Relaxed structures: Cmcm Y3Ge4(001) on P63/mmc CaIn2P2(0001)

4 cells of Y3Ge4(001) on 6 of CaIn2P2(0001), with [100] along [11-20]; the film is strained by −0.8% and −1.4% in the plane and +1.0% along its normal. The learned potential PET-MAD placed the film on the substrate, for up to three pairs of terminations. DFT then relaxed up to 6 Å on each side of the interface, with the rest of the substrate held and the rest of the film rigid, and the same atoms of each slab alone.

The interface (18 Ca, 32 Ge, 36 In, 36 P and 24 Y atoms), relaxed in r2SCAN+rVV10:
146
Lattice="4.0356 0 0 0 20.9696 0 0 0 51.84" pbc="T T F"
In 2.017 1.164 6.688
In 0 4.659 6.688
In 2.017 8.154 6.688
In 0 11.649 6.688
In 2.017 15.144 6.688
In 0 18.639 6.688
P 0.001 2.332 7.944
P 2.019 5.827 7.944
P 0.001 9.322 7.944
P 2.019 12.817 7.944
P 0.001 16.312 7.944
P 2.019 19.807 7.944
Ca 0.002 0.003 9.672
Ca 2.019 3.498 9.672
Ca 0.002 6.993 9.672
Ca 2.019 10.488 9.672
Ca 0.002 13.982 9.672
Ca 2.019 17.477 9.672
P 2.018 1.165 11.489
P 0 4.66 11.489
P 2.018 8.155 11.489
P 0 11.65 11.489
P 2.018 15.145 11.489
P 0 18.64 11.489
In 0 2.33 12.666
In 2.018 5.825 12.666
In 0 9.32 12.666
In 2.018 12.815 12.666
In 0 16.31 12.666
In 2.018 19.805 12.666
In 0 2.33 15.446
In 2.018 5.825 15.446
In 0 9.32 15.446
In 2.018 12.815 15.446
In 0 16.31 15.446
In 2.018 19.805 15.446
P 2.018 1.165 16.623
P 0 4.66 16.623
P 2.018 8.155 16.623
P 0 11.65 16.623
P 2.018 15.145 16.623
P 0 18.64 16.623
Ca 0 0 18.412
Ca 2.018 3.495 18.412
Ca 0 6.99 18.412
Ca 2.018 10.485 18.412
Ca 0 13.98 18.412
Ca 2.018 17.475 18.412
P 0 2.33 20.2
P 2.018 5.825 20.2
P 0 9.32 20.2
P 2.018 12.815 20.2
P 0 16.31 20.2
P 2.018 19.805 20.2
In 2.018 1.165 21.377
In 0 4.66 21.377
In 2.018 8.155 21.377
In 0 11.65 21.377
In 2.018 15.145 21.377
In 0 18.64 21.377
In 2.018 1.165 24.157
In 0 4.66 24.157
In 2.018 8.155 24.157
In 0 11.65 24.157
In 2.018 15.145 24.157
In 0 18.64 24.157
P 0 2.33 25.334
P 2.018 5.825 25.334
P 0 9.32 25.334
P 2.018 12.815 25.334
P 0 16.31 25.334
P 2.018 19.805 25.334
Ca 4.015 0.044 27.086
Ca 3.912 7.02 27.103
Ca 2.037 10.529 27.086
Ca 2.141 17.505 27.104
Ca 1.946 3.521 27.152
Ca 0.071 14.006 27.152
P 1.807 8.228 28.746
P 0.211 18.713 28.748
P 1.913 1.227 28.842
P 0.102 11.712 28.842
P 3.658 4.73 29.273
P 2.392 15.215 29.271
In 1.587 6.136 30.137
In 3.716 9.319 30.101
In 0.428 16.619 30.137
In 2.337 19.804 30.103
In 3.923 2.21 30.171
In 2.128 12.694 30.17
Y 3.26 4.682 32.439
Y 2.788 15.166 32.439
Y 0.891 20.578 32.649
Ge 2.993 1.777 32.681
Ge 1.11 7.001 32.66
Y 1.118 10.092 32.65
Ge 3.052 12.261 32.681
Ge 0.901 17.485 32.66
Ge 1.2 5.282 34.547
Ge 0.812 15.766 34.547
Y 1.014 2.457 34.728
Y 3.136 7.654 34.671
Y 0.996 12.942 34.728
Y 2.91 18.139 34.67
Ge 2.938 0.019 34.761
Ge 3.108 10.504 34.761
Ge 3.023 1.7 36.721
Ge 1.074 6.927 36.674
Ge 3.023 12.185 36.721
Ge 0.937 17.412 36.673
Y 3.083 4.747 36.888
Y 1.048 9.953 36.898
Y 2.964 15.233 36.888
Y 0.963 20.438 36.898
Ge 1.006 2.902 38.26
Ge 3.024 8.145 38.26
Ge 1.006 13.387 38.26
Ge 3.024 18.63 38.26
Y 3.022 1.148 39.634
Y 1.004 6.391 39.634
Y 3.022 11.633 39.634
Y 1.004 16.876 39.634
Ge 3.023 4.176 39.831
Ge 1.006 9.418 39.831
Ge 3.023 14.66 39.831
Ge 1.006 19.903 39.831
Y 1.005 3.419 41.798
Y 3.023 8.662 41.798
Y 1.005 13.904 41.798
Y 3.023 19.146 41.798
Ge 1.004 0.583 41.884
Ge 3.022 5.825 41.884
Ge 1.004 11.067 41.884
Ge 3.022 16.31 41.884
Ge 3.021 4.169 43.824
Ge 1.003 9.412 43.824
Ge 3.021 14.654 43.824
Ge 1.003 19.897 43.824
Y 3.019 1.196 44.073
Y 1.002 6.439 44.073
Y 3.019 11.681 44.073
Y 1.002 16.923 44.073
Ge 1.003 3.495 45.176
Ge 3.021 8.738 45.176
Ge 1.003 13.98 45.176
Ge 3.021 19.223 45.176

The strained slab of Cmcm Y3Ge4(001) alone (32 Ge and 24 Y atoms), relaxed in r2SCAN+rVV10:
56
Lattice="4.0356 0 0 0 20.9696 0 0 0 25.6" pbc="T T F"
Ge 3.022 1.747 6.532
Y 3.023 4.863 6.532
Ge 1.004 6.99 6.532
Y 1.006 10.105 6.532
Ge 3.022 12.232 6.532
Y 3.023 15.348 6.532
Ge 1.004 17.474 6.532
Y 1.006 20.59 6.532
Ge 3.023 0.184 8.556
Y 1.005 2.545 8.61
Ge 1.006 5.427 8.556
Y 3.022 7.787 8.61
Ge 3.023 10.669 8.556
Y 1.005 13.03 8.61
Ge 1.006 15.912 8.556
Y 3.022 18.272 8.61
Ge 3.023 1.837 10.635
Ge 1.005 7.079 10.635
Ge 3.023 12.322 10.635
Ge 1.005 17.564 10.635
Y 3.023 4.874 10.811
Y 1.005 10.116 10.811
Y 3.023 15.359 10.811
Y 1.005 20.601 10.811
Ge 1.005 3.057 12.174
Ge 3.023 8.299 12.174
Ge 1.005 13.541 12.174
Ge 3.023 18.784 12.174
Y 3.022 1.303 13.549
Y 1.004 6.545 13.549
Y 3.022 11.787 13.549
Y 1.004 17.03 13.549
Ge 3.023 4.33 13.745
Ge 1.005 9.572 13.745
Ge 3.023 14.815 13.745
Ge 1.005 20.057 13.745
Y 1.005 3.574 15.713
Y 3.023 8.816 15.713
Y 1.005 14.058 15.713
Y 3.023 19.301 15.713
Ge 1.004 0.737 15.799
Ge 3.021 5.979 15.799
Ge 1.004 11.222 15.799
Ge 3.021 16.464 15.799
Ge 3.021 4.324 17.738
Ge 1.003 9.566 17.738
Ge 3.021 14.808 17.738
Ge 1.003 20.051 17.738
Y 3.019 1.35 17.987
Y 1.001 6.593 17.987
Y 3.019 11.835 17.987
Y 1.001 17.078 17.987
Ge 1.003 3.65 19.09
Ge 3.021 8.892 19.09
Ge 1.003 14.134 19.09
Ge 3.021 19.377 19.09

The interface (18 Ca, 32 Ge, 36 In, 36 P and 24 Y atoms), relaxed in r2SCAN+rVV10:
146
Lattice="4.0356 0 0 0 20.9696 0 0 0 51.84" pbc="T T F"
In 2.017 1.164 6.774
In 0 4.659 6.774
In 2.017 8.154 6.774
In 0 11.649 6.774
In 2.017 15.144 6.774
In 0 18.639 6.774
P 0.001 2.332 8.03
P 2.019 5.827 8.03
P 0.001 9.322 8.03
P 2.019 12.817 8.03
P 0.001 16.312 8.03
P 2.019 19.807 8.03
Ca 0.002 0.003 9.758
Ca 2.019 3.498 9.758
Ca 0.002 6.993 9.758
Ca 2.019 10.488 9.758
Ca 0.002 13.982 9.758
Ca 2.019 17.477 9.758
P 2.018 1.165 11.575
P 0 4.66 11.575
P 2.018 8.155 11.575
P 0 11.65 11.575
P 2.018 15.145 11.575
P 0 18.64 11.575
In 0 2.33 12.752
In 2.018 5.825 12.752
In 0 9.32 12.752
In 2.018 12.815 12.752
In 0 16.31 12.752
In 2.018 19.805 12.752
In 0 2.33 15.532
In 2.018 5.825 15.532
In 0 9.32 15.532
In 2.018 12.815 15.532
In 0 16.31 15.532
In 2.018 19.805 15.532
P 2.018 1.165 16.709
P 0 4.66 16.709
P 2.018 8.155 16.709
P 0 11.65 16.709
P 2.018 15.145 16.709
P 0 18.64 16.709
Ca 0 0 18.497
Ca 2.018 3.495 18.497
Ca 0 6.99 18.497
Ca 2.018 10.485 18.497
Ca 0 13.98 18.497
Ca 2.018 17.475 18.497
P 0 2.33 20.286
P 2.018 5.825 20.286
P 0 9.32 20.286
P 2.018 12.815 20.286
P 0 16.31 20.286
P 2.018 19.805 20.286
In 2.018 1.165 21.463
In 0 4.66 21.463
In 2.018 8.155 21.463
In 0 11.65 21.463
In 2.018 15.145 21.463
In 0 18.64 21.463
In 2.018 1.165 24.243
In 0 4.66 24.243
In 2.018 8.155 24.243
In 0 11.65 24.243
In 2.018 15.145 24.243
In 0 18.64 24.243
P 0 2.33 25.419
P 2.018 5.825 25.419
P 0 9.32 25.419
P 2.018 12.815 25.419
P 0 16.31 25.419
P 2.018 19.805 25.419
Ca 0.037 0.006 27.178
Ca 2.076 3.518 27.231
Ca 0.06 7.008 27.223
Ca 1.98 10.492 27.183
Ca 3.977 14 27.233
Ca 1.961 17.488 27.218
P 2.128 1.19 28.915
P 2.127 8.197 28.898
P 3.924 11.675 28.923
P 3.932 18.68 28.884
P 0.177 4.663 29.238
P 1.845 15.144 29.227
In 0.122 2.224 30.156
In 2.216 6.011 30.223
In 1.893 12.712 30.173
In 3.842 16.497 30.21
In 1.832 19.772 30.247
In 0.193 9.297 30.259
Ge 0.919 1.656 32.663
Ge 2.891 6.95 32.719
Ge 1.023 12.171 32.674
Ge 3.078 17.441 32.693
Y 0.854 4.753 32.908
Y 1.077 15.242 32.917
Y 2.95 9.942 32.977
Y 3.015 20.424 32.997
Ge 2.896 2.768 33.991
Ge 3.076 13.283 34.028
Ge 0.962 8.083 34.211
Ge 0.968 18.536 34.185
Y 0.936 1.181 35.67
Y 2.974 6.404 35.669
Y 1 11.662 35.669
Y 2.994 16.886 35.663
Ge 0.958 4.227 35.88
Ge 2.984 9.454 35.874
Ge 0.975 14.708 35.881
Ge 2.985 19.939 35.882
Ge 2.985 0.573 37.861
Y 2.984 3.424 37.864
Ge 0.967 5.815 37.861
Y 0.966 8.667 37.864
Ge 2.985 11.058 37.861
Y 2.984 13.909 37.864
Ge 0.967 16.3 37.861
Y 0.966 19.151 37.864
Ge 0.966 4.173 39.88
Ge 2.983 9.415 39.88
Ge 0.966 14.658 39.88
Ge 2.983 19.9 39.88
Y 0.969 1.142 40.076
Y 2.986 6.385 40.076
Y 0.969 11.627 40.076
Y 2.986 16.869 40.076
Ge 2.988 2.904 41.475
Ge 0.971 8.146 41.475
Ge 2.988 13.388 41.475
Ge 0.971 18.631 41.475
Y 0.969 4.671 42.833
Y 2.986 9.913 42.833
Y 0.969 15.156 42.833
Y 2.986 20.398 42.833
Ge 0.968 1.648 43.032
Ge 2.986 6.89 43.032
Ge 0.968 12.132 43.032
Ge 2.986 17.375 43.032
Y 2.987 2.36 45.045
Y 0.97 7.603 45.045
Y 2.987 12.845 45.045
Y 0.97 18.087 45.045
Ge 0.964 0.149 45.084
Ge 2.982 5.392 45.084
Ge 0.964 10.634 45.084
Ge 2.982 15.877 45.084

The strained slab of Cmcm Y3Ge4(001) alone (32 Ge and 24 Y atoms), relaxed in r2SCAN+rVV10:
56
Lattice="4.0356 0 0 0 20.9696 0 0 0 25.92" pbc="T T F"
Ge 0.971 1.441 6.62
Ge 2.989 6.683 6.622
Ge 0.972 11.926 6.621
Ge 2.989 17.168 6.621
Y 0.971 4.56 7.204
Y 2.989 9.803 7.203
Y 0.972 15.045 7.203
Y 2.989 20.287 7.203
Ge 2.989 2.43 7.844
Ge 0.972 7.673 7.847
Ge 2.99 12.915 7.846
Ge 0.972 18.158 7.846
Y 0.971 1.228 9.827
Y 2.989 6.47 9.828
Y 0.972 11.713 9.827
Y 2.989 16.955 9.827
Ge 0.97 4.281 10.11
Ge 2.988 9.524 10.11
Ge 0.97 14.766 10.109
Ge 2.988 20.009 10.109
Ge 2.99 0.65 12.041
Y 2.988 3.502 12.044
Ge 0.972 5.893 12.041
Y 0.97 8.744 12.044
Ge 2.99 11.135 12.041
Y 2.988 13.986 12.044
Ge 0.972 16.377 12.041
Y 0.97 19.229 12.044
Ge 0.97 4.25 14.06
Ge 2.988 9.493 14.06
Ge 0.97 14.735 14.06
Ge 2.988 19.977 14.06
Y 0.973 1.219 14.256
Y 2.991 6.462 14.256
Y 0.973 11.704 14.256
Y 2.991 16.947 14.256
Ge 2.993 2.981 15.655
Ge 0.975 8.223 15.655
Ge 2.993 13.466 15.655
Ge 0.975 18.708 15.655
Y 0.973 4.748 17.013
Y 2.991 9.99 17.013
Y 0.973 15.233 17.013
Y 2.991 20.475 17.013
Ge 0.973 1.725 17.212
Ge 2.99 6.967 17.212
Ge 0.973 12.21 17.212
Ge 2.99 17.452 17.212
Y 2.992 2.437 19.225
Y 0.974 7.68 19.225
Y 2.992 12.922 19.225
Y 0.974 18.165 19.225
Ge 0.969 0.227 19.264
Ge 2.987 5.469 19.264
Ge 0.969 10.711 19.264
Ge 2.987 15.954 19.264

The interface (18 Ca, 32 Ge, 36 In, 36 P and 24 Y atoms), relaxed in r2SCAN+rVV10:
146
Lattice="4.0356 0 0 0 20.9696 0 0 0 51.84" pbc="T T F"
In 2.017 1.164 6.816
In 0 4.659 6.816
In 2.017 8.154 6.816
In 0 11.649 6.816
In 2.017 15.144 6.816
In 0 18.639 6.816
P 0.001 2.332 8.072
P 2.019 5.827 8.072
P 0.001 9.322 8.072
P 2.019 12.817 8.072
P 0.001 16.312 8.072
P 2.019 19.807 8.072
Ca 0.002 0.003 9.8
Ca 2.019 3.498 9.8
Ca 0.002 6.993 9.8
Ca 2.019 10.488 9.8
Ca 0.002 13.982 9.8
Ca 2.019 17.477 9.8
P 2.018 1.165 11.618
P 0 4.66 11.618
P 2.018 8.155 11.618
P 0 11.65 11.618
P 2.018 15.145 11.618
P 0 18.64 11.618
In 0 2.33 12.794
In 2.018 5.825 12.794
In 0 9.32 12.794
In 2.018 12.815 12.794
In 0 16.31 12.794
In 2.018 19.805 12.794
In 0 2.33 15.574
In 2.018 5.825 15.574
In 0 9.32 15.574
In 2.018 12.815 15.574
In 0 16.31 15.574
In 2.018 19.805 15.574
P 2.018 1.165 16.751
P 0 4.66 16.751
P 2.018 8.155 16.751
P 0 11.65 16.751
P 2.018 15.145 16.751
P 0 18.64 16.751
Ca 0 0 18.54
Ca 2.018 3.495 18.54
Ca 0 6.99 18.54
Ca 2.018 10.485 18.54
Ca 0 13.98 18.54
Ca 2.018 17.475 18.54
P 0 2.33 20.329
P 2.018 5.825 20.329
P 0 9.32 20.329
P 2.018 12.815 20.329
P 0 16.31 20.329
P 2.018 19.805 20.329
In 2.018 1.165 21.505
In 0 4.66 21.505
In 2.018 8.155 21.505
In 0 11.65 21.505
In 2.018 15.145 21.505
In 0 18.64 21.505
In 2.018 1.165 24.285
In 0 4.66 24.285
In 2.018 8.155 24.285
In 0 11.65 24.285
In 2.018 15.145 24.285
In 0 18.64 24.285
P 0 2.33 25.462
P 2.018 5.825 25.462
P 0 9.32 25.462
P 2.018 12.815 25.462
P 0 16.31 25.462
P 2.018 19.805 25.462
Ca 2.051 3.491 27.241
Ca 1.923 10.473 27.241
Ca 4.001 13.976 27.241
Ca 0.093 20.958 27.241
Ca 3.977 7.023 27.272
Ca 2.076 17.508 27.272
P 2.203 1.156 28.951
P 1.874 8.21 29.028
P 3.848 11.641 28.951
P 0.142 18.694 29.029
P 0.068 4.63 29.165
P 1.947 15.115 29.165
In 0.194 2.234 30.162
In 2.051 5.944 30.161
In 1.821 12.718 30.162
In 4 16.429 30.161
In 3.859 9.344 30.405
In 2.191 19.829 30.405
Ge 0.867 1.015 32.487
Ge 1.148 11.5 32.487
Ge 3 6.13 32.655
Ge 3.049 16.616 32.655
Y 3.124 9.475 33.554
Y 2.926 19.96 33.553
Ge 2.895 2.013 33.743
Y 0.934 4.198 33.656
Ge 1.015 7.32 33.678
Ge 3.154 12.498 33.743
Y 1.079 14.683 33.656
Ge 0.998 17.805 33.678
Y 0.946 1.206 35.811
Ge 2.987 3.591 35.824
Y 3.019 6.458 35.831
Ge 1.071 8.829 35.784
Y 1.068 11.691 35.811
Ge 3.064 14.076 35.824
Y 3.03 16.943 35.831
Ge 0.944 19.313 35.784
Ge 3.023 1.988 37.82
Ge 1.005 7.23 37.82
Ge 3.023 12.473 37.82
Ge 1.005 17.715 37.82
Y 1.008 4.199 38.016
Y 3.026 9.442 38.016
Y 1.008 14.684 38.016
Y 3.026 19.927 38.016
Ge 1.008 0.715 39.391
Ge 3.026 5.958 39.391
Ge 1.008 11.2 39.391
Ge 3.026 16.442 39.391
Y 3.026 2.49 40.764
Y 1.008 7.733 40.764
Y 3.026 12.975 40.764
Y 1.008 18.217 40.764
Ge 1.007 4.702 40.934
Ge 3.025 9.945 40.934
Ge 1.007 15.187 40.934
Ge 3.025 20.43 40.934
Y 1.01 0.178 42.968
Ge 1.008 3.062 43.003
Y 3.028 5.421 42.968
Ge 3.026 8.304 43.003
Y 1.01 10.663 42.968
Ge 1.008 13.547 43.003
Y 3.028 15.906 42.968
Ge 3.026 18.789 43.003
Ge 1.009 4.651 45.031
Ge 3.027 9.893 45.031
Ge 1.009 15.136 45.031
Ge 3.027 20.378 45.031
Y 3.026 2.514 45.052
Y 1.009 7.757 45.052
Y 3.026 12.999 45.052
Y 1.009 18.241 45.052

The strained slab of Cmcm Y3Ge4(001) alone (32 Ge and 24 Y atoms), relaxed in r2SCAN+rVV10:
56
Lattice="4.0356 0 0 0 20.9696 0 0 0 25.6" pbc="T T F"
Ge 1.005 1.027 6.595
Ge 3.023 6.27 6.594
Ge 1.005 11.512 6.595
Ge 3.023 16.754 6.595
Ge 3.023 2.038 7.7
Y 1.005 4.22 7.685
Ge 1.005 7.28 7.7
Y 3.023 9.463 7.685
Ge 3.023 12.523 7.7
Y 1.005 14.705 7.685
Ge 1.005 17.765 7.699
Y 3.023 19.948 7.685
Ge 3.024 3.573 9.83
Ge 1.006 8.816 9.83
Ge 3.024 14.058 9.83
Ge 1.006 19.3 9.83
Y 1.005 1.196 9.897
Y 3.023 6.438 9.897
Y 1.005 11.68 9.897
Y 3.023 16.923 9.897
Ge 3.022 1.975 11.859
Ge 1.004 7.217 11.859
Ge 3.022 12.46 11.859
Ge 1.004 17.702 11.859
Y 1.007 4.186 12.055
Y 3.025 9.429 12.055
Y 1.007 14.671 12.055
Y 3.025 19.914 12.055
Ge 1.007 0.702 13.43
Ge 3.024 5.945 13.43
Ge 1.007 11.187 13.43
Ge 3.024 16.43 13.43
Y 3.024 2.477 14.803
Y 1.006 7.72 14.803
Y 3.024 12.962 14.803
Y 1.006 18.204 14.803
Ge 1.005 4.689 14.973
Ge 3.023 9.932 14.973
Ge 1.005 15.174 14.973
Ge 3.023 20.417 14.973
Y 1.008 0.166 17.007
Ge 1.006 3.049 17.042
Y 3.026 5.408 17.007
Ge 3.024 8.291 17.042
Y 1.008 10.65 17.007
Ge 1.006 13.534 17.042
Y 3.026 15.893 17.007
Ge 3.024 18.776 17.042
Y 3.025 2.501 19.091
Ge 1.008 4.638 19.07
Y 1.007 7.744 19.091
Ge 3.026 9.88 19.07
Y 3.025 12.986 19.091
Ge 1.008 15.123 19.07
Y 1.007 18.229 19.091
Ge 3.026 20.365 19.07
